Relaxed structures: BaLa5Sb6

In BaLa5Sb6, one La atom in 15 (site 3 of 3) was replaced by K, Zr or Hf. All runs used one cell of 36 atoms, in which the atoms and the lattice relaxed.

BaLa5Sb6 (C2/m), relaxed in HSE06:
{"group": "C2/m", "cell": {"a": 8.107, "b": 14.047, "c": 8.071, "beta": 109.46}, "sites": [["Ba", "2a", 0, 0, 0], ["La", "2d", 0, 0.5, 0.5], ["La", "4g", 0, 0.3322, 0], ["La", "4h", 0, 0.1633, 0.5], ["Sb", "4i", 0.239, 0.5, 0.2552], ["Sb", "8j", 0.2408, 0.327, 0.7425]]}

BaLa5Sb6 (C2/m), relaxed in HSE03:
{"group": "C2/m", "cell": {"a": 8.111, "b": 14.052, "c": 8.074, "beta": 109.46}, "sites": [["Ba", "2a", 0, 0, 0], ["La", "2d", 0, 0.5, 0.5], ["La", "4g", 0, 0.3322, 0], ["La", "4h", 0, 0.1633, 0.5], ["Sb", "4i", 0.239, 0.5, 0.2553], ["Sb", "8j", 0.2408, 0.327, 0.7425]]}

K substituting for La (site 3 of 3) in BaLa5Sb6 (C2/m), 1 in 15, relaxed in r2SCAN:
36
Lattice="-1.3701 -7.0621 -7.6643 -1.3701 7.0621 -7.6643 10.9002 0 -7.6366" pbc="T T T"
La 6.796 -2.283 -19.181
La 2.742 -0.013 -19.129
La 6.812 2.306 -19.141
Sb 8.264 -0.002 -17.284
Sb 0.21 -0.125 -17.204
La 9.519 -2.399 -15.357
La 5.44 -4.683 -15.31
La 1.361 -2.399 -15.263
Ba 5.44 -0.006 -15.31
La 9.518 2.365 -15.295
La 5.44 4.687 -15.31
Sb 2.938 -4.593 -13.362
Sb 6.855 -2.452 -13.324
Sb 2.616 -0.002 -13.337
Sb 6.852 2.446 -13.333
Sb 2.776 4.621 -13.332
La -0.01 -0.008 -11.492
La 8.138 -0.013 -11.491
La 4.068 2.306 -11.479
La 4.084 -2.283 -11.44
Sb 5.398 -4.616 -9.623
Sb 1.366 -2.353 -9.556
Sb 9.474 -2.441 -9.624
Sb 5.54 0.009 -9.582
Sb 1.291 2.445 -9.617
Sb 9.312 2.469 -9.594
Sb 5.395 4.61 -9.632
La 2.732 -4.697 -7.661
Ba 2.71 0.059 -7.563
Sb -0.231 -0.125 -5.78
Sb -0.016 4.709 -5.763
Sb 0.059 -4.617 -5.702
Sb 8.08 0.009 -5.71
La 1.36 -2.302 -3.828
K 1.36 2.251 -3.828
Ba 0.01 0.059 -0.092

K substituting for La (site 3 of 3) in BaLa5Sb6 (C2/m), 1 in 15, relaxed in PBEsol:
36
Lattice="-1.3524 -6.9452 -7.5187 -1.3524 6.9452 -7.5187 10.7289 0 -7.4861" pbc="T T T"
La 6.677 -2.237 -18.81
La 2.7 -0.016 -18.769
La 6.701 2.261 -18.774
Sb 0.205 -0.122 -16.877
Sb 8.128 -0.003 -16.943
La 9.365 -2.367 -15.062
La 5.349 -4.604 -15.016
Ba 5.349 -0.006 -15.016
La 9.361 2.33 -14.997
La 5.349 4.608 -15.016
Sb 2.885 -4.523 -13.097
Sb 6.744 -2.409 -13.068
Sb 2.571 -0.003 -13.088
Sb 6.736 2.4 -13.071
Sb 2.726 4.549 -13.075
La -0.015 -0.004 -11.273
La 7.999 -0.016 -11.263
La 3.998 2.261 -11.257
La 4.022 -2.237 -11.221
Sb 5.315 -4.545 -9.442
Sb 9.325 -2.396 -9.437
Sb 1.346 -2.31 -9.377
Sb 5.44 0.012 -9.383
Sb 1.266 2.402 -9.432
Sb 9.166 2.422 -9.415
Sb 5.308 4.536 -9.444
La 2.691 -4.615 -7.516
La 2.687 4.578 -7.451
Ba 2.658 0.059 -7.413
Sb -0.235 -0.122 -5.669
Sb 0.056 -4.544 -5.594
Sb 7.963 0.012 -5.611
Sb -0.024 4.635 -5.65
La 1.337 -2.258 -3.754
K 1.337 2.214 -3.754
Ba 0.017 0.059 -0.095

K substituting for La (site 3 of 3) in BaLa5Sb6 (C2/m), 1 in 15, relaxed in HSE06:
36
Lattice="-1.3704 -7.0307 -7.6346 -1.3704 7.0307 -7.6346 10.853 0 -7.5982" pbc="T T T"
La 6.754 -2.266 -19.107
La 6.774 2.294 -19.06
La 2.727 -0.019 -19.047
Sb 8.217 -0.002 -17.206
Sb 0.203 -0.127 -17.135
La 5.408 -4.658 -15.245
La 1.344 -2.39 -15.195
Ba 5.408 -0.005 -15.245
La 9.466 2.355 -15.229
La 5.408 4.663 -15.245
Sb 2.929 -4.573 -13.299
Sb 6.815 -2.443 -13.269
Sb 2.599 -0.002 -13.284
Sb 6.813 2.433 -13.274
Sb 2.756 4.603 -13.275
La 4.062 -2.266 -11.383
La -0.018 -0.006 -11.446
La 8.089 -0.019 -11.443
La 4.042 2.294 -11.43
Sb 5.374 -4.598 -9.581
Sb 9.431 -2.427 -9.58
Sb 1.28 2.431 -9.575
Sb 9.257 2.458 -9.556
Sb 5.372 4.588 -9.586
Sb 1.356 -2.341 -9.516
Sb 5.509 0.016 -9.527
La -1.381 -2.39 -7.697
La 2.721 -4.675 -7.627
Ba 2.689 0.061 -7.521
Sb -0.24 -0.127 -5.756
Sb 0.053 -4.599 -5.682
Sb 8.048 0.016 -5.693
Sb -0.023 4.69 -5.741
La 1.352 -2.293 -3.811
K 1.352 2.234 -3.811
Ba 0.015 0.061 -0.101

K substituting for La (site 3 of 3) in BaLa5Sb6 (C2/m), 1 in 15, relaxed in HSE03:
36
Lattice="-1.37 -7.0356 -7.6339 -1.37 7.0356 -7.6339 10.861 0 -7.5996" pbc="T T T"
La 6.761 -2.269 -19.104
La 6.781 2.296 -19.06
La 2.731 -0.018 -19.048
Sb 8.225 -0.002 -17.206
Sb 0.205 -0.126 -17.134
La 5.414 -4.662 -15.245
La 1.348 -2.392 -15.196
Ba 5.414 -0.005 -15.245
La 9.475 2.357 -15.229
La 5.414 4.667 -15.245
Sb 2.929 -4.578 -13.3
Sb 6.823 -2.443 -13.269
Sb 2.603 -0.002 -13.283
Sb 6.819 2.434 -13.275
Sb 2.759 4.607 -13.275
La 4.067 -2.269 -11.385
La -0.016 -0.006 -11.445
La 8.098 -0.018 -11.442
La 4.047 2.296 -11.429
Sb 5.379 -4.602 -9.581
Sb 9.439 -2.429 -9.581
Sb 1.282 2.433 -9.575
Sb 9.269 2.458 -9.556
Sb 5.375 4.593 -9.587
Sb 1.359 -2.342 -9.516
Sb 5.513 0.014 -9.53
La -1.381 -2.392 -7.694
La 2.723 -4.678 -7.627
Ba 2.693 0.06 -7.523
Sb -0.237 -0.126 -5.756
Sb 0.055 -4.603 -5.682
Sb 8.055 0.014 -5.692
Sb -0.022 4.694 -5.741
La 1.354 -2.294 -3.811
K 1.354 2.237 -3.811
Ba 0.014 0.06 -0.099

Zr substituting for La (site 3 of 3) in BaLa5Sb6 (C2/m), 1 in 15, relaxed in r2SCAN:
36
Lattice="-1.3378 -7.0062 -7.6096 -1.3378 7.0062 -7.6096 10.7857 0 -7.6077" pbc="T T T"
La 6.768 -2.304 -18.992
La 6.758 2.292 -19.015
Sb 8.247 -4.6 -17.238
Sb 8.063 4.585 -17.161
Sb 8.225 -0.009 -17.143
La 5.407 -4.668 -15.218
Ba -2.642 -0.051 -15.164
Ba 5.407 0.011 -15.218
La 5.407 4.652 -15.218
Sb 6.814 -2.427 -13.276
Sb 2.589 -0.009 -13.293
Sb 2.75 4.585 -13.275
Sb 2.566 -4.6 -13.198
Sb 6.825 2.424 -13.244
Sb -1.191 -2.564 -13.132
La 4.045 -2.304 -11.444
La 0.014 0.01 -11.414
La 8.127 0.012 -11.395
La 4.056 2.292 -11.421
Sb 1.349 -6.845 -9.671
Sb 1.219 -2.564 -9.696
Sb 5.326 -4.582 -9.582
Sb 5.505 0 -9.56
Sb 1.304 2.434 -9.566
Sb 5.338 4.579 -9.55
Ba 2.67 -0.051 -7.664
La 2.694 -4.655 -7.623
La -1.315 -2.33 -7.586
La -1.328 2.351 -7.596
La 2.68 4.677 -7.632
Sb 0.062 -4.572 -5.652
Sb 7.984 0 -5.657
Sb 0.017 0.161 -5.547
La 1.352 -2.264 -3.804
La 5.362 0.012 -3.822
Zr 1.352 2.307 -3.804

Zr substituting for La (site 3 of 3) in BaLa5Sb6 (C2/m), 1 in 15, relaxed in PBEsol:
36
Lattice="-1.3151 -6.8915 -7.4787 -1.3151 6.8915 -7.4787 10.6032 0 -7.4769" pbc="T T T"
La 6.659 -2.265 -18.661
La 6.643 2.249 -18.688
Sb 8.108 -4.53 -16.927
Sb 7.928 4.513 -16.868
Sb 8.083 -0.005 -16.842
La 5.315 -4.587 -14.956
Ba 5.315 0.012 -14.956
La 5.315 4.571 -14.956
Ba -2.595 -0.056 -14.896
Sb 2.548 -0.005 -13.07
Sb 2.523 -4.53 -12.986
Sb 6.698 -2.378 -13.041
Sb 6.709 2.381 -13.015
Sb 2.702 4.513 -13.045
Sb -1.175 -2.516 -12.907
La 3.971 -2.265 -11.251
La 0.014 0.005 -11.218
La 7.994 0.016 -11.195
La 3.987 2.249 -11.225
Sb 1.323 -6.737 -9.495
Sb 1.203 -2.516 -9.529
Sb 5.237 -4.511 -9.419
Sb 5.409 -0.005 -9.395
Sb 1.282 2.389 -9.407
Sb 5.248 4.514 -9.393
La 2.646 -4.574 -7.493
Ba 2.622 -0.056 -7.539
La -1.303 2.317 -7.464
La 2.626 4.61 -7.513
La -1.283 -2.281 -7.444
Sb 0.06 -4.503 -5.55
Sb 7.852 -0.005 -5.56
Sb 0.019 0.154 -5.461
La 5.267 0.016 -3.76
La 1.329 -2.223 -3.739
Zr 1.329 2.259 -3.739

Zr substituting for La (site 3 of 3) in BaLa5Sb6 (C2/m), 1 in 15, relaxed in HSE06:
36
Lattice="-1.3325 -6.978 -7.5734 -1.3325 6.978 -7.5734 10.7399 0 -7.5709" pbc="T T T"
La 6.738 -2.294 -18.901
La 6.727 2.283 -18.925
Sb 8.219 -4.585 -17.154
Sb 8.186 -0.008 -17.058
Sb 8.031 4.571 -17.079
La 5.383 -4.65 -15.145
Ba -2.631 -0.054 -15.089
Ba 5.383 0.012 -15.145
La 5.383 4.633 -15.145
Sb 6.783 -2.413 -13.213
Sb 2.58 -0.008 -13.232
Sb 6.795 2.412 -13.182
Sb 2.736 4.571 -13.211
Sb 2.548 -4.585 -13.136
Sb -1.185 -2.557 -13.064
La 4.029 -2.294 -11.39
La 0.013 0.013 -11.36
La 4.039 2.283 -11.365
La 8.092 0.013 -11.34
Sb 1.211 -2.557 -9.655
Sb 1.339 -6.816 -9.622
Sb 5.304 -4.566 -9.535
Sb 5.477 -0.001 -9.512
Sb 1.299 2.422 -9.518
Sb 5.317 4.565 -9.503
La 2.684 -4.635 -7.585
Ba 2.657 -0.054 -7.63
La -1.325 2.343 -7.561
La 2.668 4.661 -7.599
La -1.309 -2.317 -7.547
Sb 0.06 -4.556 -5.627
Sb 7.954 -0.001 -5.631
Sb 0.02 0.162 -5.524
La 1.346 -2.255 -3.786
La 5.34 0.013 -3.804
Zr 1.346 2.292 -3.786

Zr substituting for La (site 3 of 3) in BaLa5Sb6 (C2/m), 1 in 15, relaxed in HSE03:
36
Lattice="-1.3328 -6.9808 -7.5768 -1.3328 6.9808 -7.5768 10.7439 0 -7.5746" pbc="T T T"
La 6.742 -2.295 -18.909
La 6.73 2.284 -18.934
Sb 8.221 -4.587 -17.161
Sb 8.189 -0.008 -17.066
Sb 8.034 4.573 -17.087
La 5.386 -4.651 -15.152
Ba 5.386 0.011 -15.152
La 5.386 4.635 -15.152
Ba -2.631 -0.054 -15.096
Sb 6.785 -2.414 -13.219
Sb 2.582 -0.008 -13.238
Sb 6.798 2.413 -13.188
Sb 2.738 4.573 -13.218
Sb 2.55 -4.587 -13.143
Sb -1.185 -2.557 -13.071
La 4.03 -2.295 -11.395
La 0.014 0.012 -11.365
La 4.041 2.284 -11.371
La 8.096 0.014 -11.345
Sb 1.213 -2.557 -9.659
Sb 1.34 -6.82 -9.626
Sb 5.306 -4.568 -9.539
Sb 5.48 -0.001 -9.517
Sb 1.3 2.422 -9.524
Sb 5.319 4.567 -9.509
La 2.684 -4.636 -7.589
La -1.308 -2.318 -7.55
Ba 2.658 -0.054 -7.634
La -1.324 2.344 -7.564
La 2.668 4.663 -7.603
Sb 0.06 -4.559 -5.629
Sb 7.957 -0.001 -5.634
Sb 0.02 0.161 -5.527
La 1.346 -2.255 -3.788
La 5.341 0.014 -3.806
Zr 1.346 2.293 -3.788

Hf substituting for La (site 3 of 3) in BaLa5Sb6 (C2/m), 1 in 15, relaxed in r2SCAN:
36
Lattice="-1.3366 -7.0033 -7.607 -1.3366 7.0033 -7.607 10.782 0 -7.6062" pbc="T T T"
La 6.767 -2.304 -18.984
La 6.756 2.291 -19.009
Sb 8.267 -4.6 -17.241
Sb 8.062 4.584 -17.156
Sb 8.224 -0.009 -17.136
Ba -2.636 -0.058 -15.153
Ba 5.406 0.012 -15.213
La 5.406 4.65 -15.213
Sb 6.813 -2.427 -13.274
Sb 2.588 -0.009 -13.291
Sb 2.75 4.584 -13.271
Sb 2.545 -4.6 -13.186
Sb 6.824 2.424 -13.239
Sb -1.182 -2.577 -13.114
La 4.045 -2.304 -11.443
La 0.015 0.013 -11.41
La 8.127 0.014 -11.39
La 4.055 2.291 -11.418
Sb 1.338 -6.826 -9.681
Sb 1.211 -2.577 -9.706
Sb 5.324 -4.58 -9.58
Sb 5.503 0 -9.558
Sb 1.304 2.434 -9.563
Sb 5.336 4.576 -9.545
Ba 2.665 -0.058 -7.668
La 2.694 -4.652 -7.621
La -1.311 -2.325 -7.58
La 6.743 2.335 -7.606
La -1.328 2.351 -7.593
La 2.677 4.678 -7.634
Sb 0.063 -4.569 -5.651
Sb 7.982 0 -5.655
Sb 0.029 0.178 -5.533
La 1.351 -2.261 -3.803
La 5.358 0.014 -3.823
Hf 1.351 2.306 -3.803

Hf substituting for La (site 3 of 3) in BaLa5Sb6 (C2/m), 1 in 15, relaxed in PBEsol:
36
Lattice="-1.3142 -6.8897 -7.4774 -1.3142 6.8897 -7.4774 10.601 0 -7.4765" pbc="T T T"
La 6.659 -2.265 -18.656
La 6.643 2.249 -18.685
Sb 8.126 -4.53 -16.93
Sb 7.928 4.512 -16.866
Sb 8.083 -0.005 -16.839
La 5.315 -4.588 -14.954
Ba 5.315 0.013 -14.954
La 5.315 4.57 -14.954
Ba -2.589 -0.063 -14.887
Sb 2.548 -0.005 -13.069
Sb 2.505 -4.53 -12.978
Sb 6.698 -2.378 -13.041
Sb 6.709 2.381 -13.012
Sb 2.703 4.512 -13.043
Sb -1.166 -2.529 -12.893
La 3.971 -2.265 -11.253
La 0.015 0.008 -11.216
La 7.994 0.017 -11.192
La 3.988 2.249 -11.223
Sb 1.315 -6.723 -9.503
Sb 1.195 -2.529 -9.539
Sb 5.236 -4.509 -9.418
Sb 5.408 -0.006 -9.395
Sb 1.283 2.389 -9.405
Sb 5.247 4.512 -9.39
La 2.647 -4.572 -7.491
Ba 2.619 -0.063 -7.545
La -1.304 2.318 -7.463
La 2.623 4.614 -7.516
La -1.28 -2.276 -7.438
Sb 7.85 -0.006 -5.559
Sb 0.061 -4.501 -5.549
Sb 0.029 0.167 -5.451
La 5.264 0.017 -3.761
La 1.329 -2.222 -3.739
Hf 1.329 2.257 -3.739

Hf substituting for La (site 3 of 3) in BaLa5Sb6 (C2/m), 1 in 15, relaxed in HSE06:
36
Lattice="-1.3319 -6.9766 -7.5724 -1.3319 6.9766 -7.5724 10.7382 0 -7.5705" pbc="T T T"
La 6.737 -2.294 -18.897
La 6.727 2.283 -18.923
Sb 8.232 -4.585 -17.157
Sb 8.186 -0.008 -17.056
Sb 8.03 4.57 -17.077
Ba -2.627 -0.059 -15.082
Ba 5.383 0.012 -15.143
La 5.383 4.632 -15.143
Sb 6.782 -2.413 -13.214
Sb 2.58 -0.008 -13.231
Sb 6.795 2.412 -13.18
Sb 2.736 4.57 -13.21
Sb 2.534 -4.585 -13.13
Sb -1.179 -2.566 -13.054
La 4.029 -2.294 -11.39
La 0.014 0.015 -11.358
La 4.039 2.283 -11.364
La 8.092 0.014 -11.338
Sb 1.207 -2.566 -9.663
Sb 1.332 -6.805 -9.629
Sb 5.303 -4.565 -9.535
Sb 5.477 -0.001 -9.512
Sb 1.299 2.421 -9.517
Sb 5.315 4.563 -9.501
La 2.685 -4.632 -7.583
Ba 2.655 -0.059 -7.634
La -1.325 2.344 -7.561
La 6.715 2.326 -7.571
La 2.665 4.664 -7.601
La -1.306 -2.313 -7.543
Sb 0.06 -4.555 -5.627
Sb 7.953 -0.001 -5.63
Sb 0.028 0.172 -5.515
La 1.346 -2.254 -3.786
La 5.338 0.014 -3.805
Hf 1.346 2.29 -3.786

Hf substituting for La (site 3 of 3) in BaLa5Sb6 (C2/m), 1 in 15, relaxed in HSE03:
36
Lattice="-1.3321 -6.9793 -7.5758 -1.3321 6.9793 -7.5758 10.7422 0 -7.5743" pbc="T T T"
La 6.741 -2.295 -18.905
La 6.73 2.284 -18.932
Sb 8.235 -4.587 -17.164
Sb 8.189 -0.008 -17.064
Sb 8.033 4.572 -17.085
Ba 5.385 0.012 -15.151
La 5.385 4.634 -15.151
Ba -2.627 -0.059 -15.089
Sb 6.785 -2.414 -13.219
Sb 2.582 -0.008 -13.237
Sb 6.797 2.412 -13.186
Sb 2.738 4.572 -13.216
Sb 2.536 -4.587 -13.137
Sb -1.179 -2.567 -13.06
La 4.03 -2.295 -11.396
La 0.014 0.015 -11.363
La 4.041 2.284 -11.369
La 8.095 0.015 -11.343
Sb 1.208 -2.567 -9.667
Sb 1.333 -6.807 -9.633
Sb 5.306 -4.567 -9.539
Sb 5.479 -0.002 -9.517
Sb 1.3 2.422 -9.522
Sb 5.318 4.566 -9.506
La 2.686 -4.634 -7.587
Ba 2.655 -0.059 -7.638
La -1.325 2.345 -7.564
La 6.717 2.327 -7.575
La 2.666 4.666 -7.606
La -1.305 -2.314 -7.546
Sb 0.06 -4.557 -5.629
Sb 7.956 -0.002 -5.633
Sb 0.028 0.172 -5.518
La 1.346 -2.255 -3.788
La 5.339 0.015 -3.807
Hf 1.346 2.291 -3.788
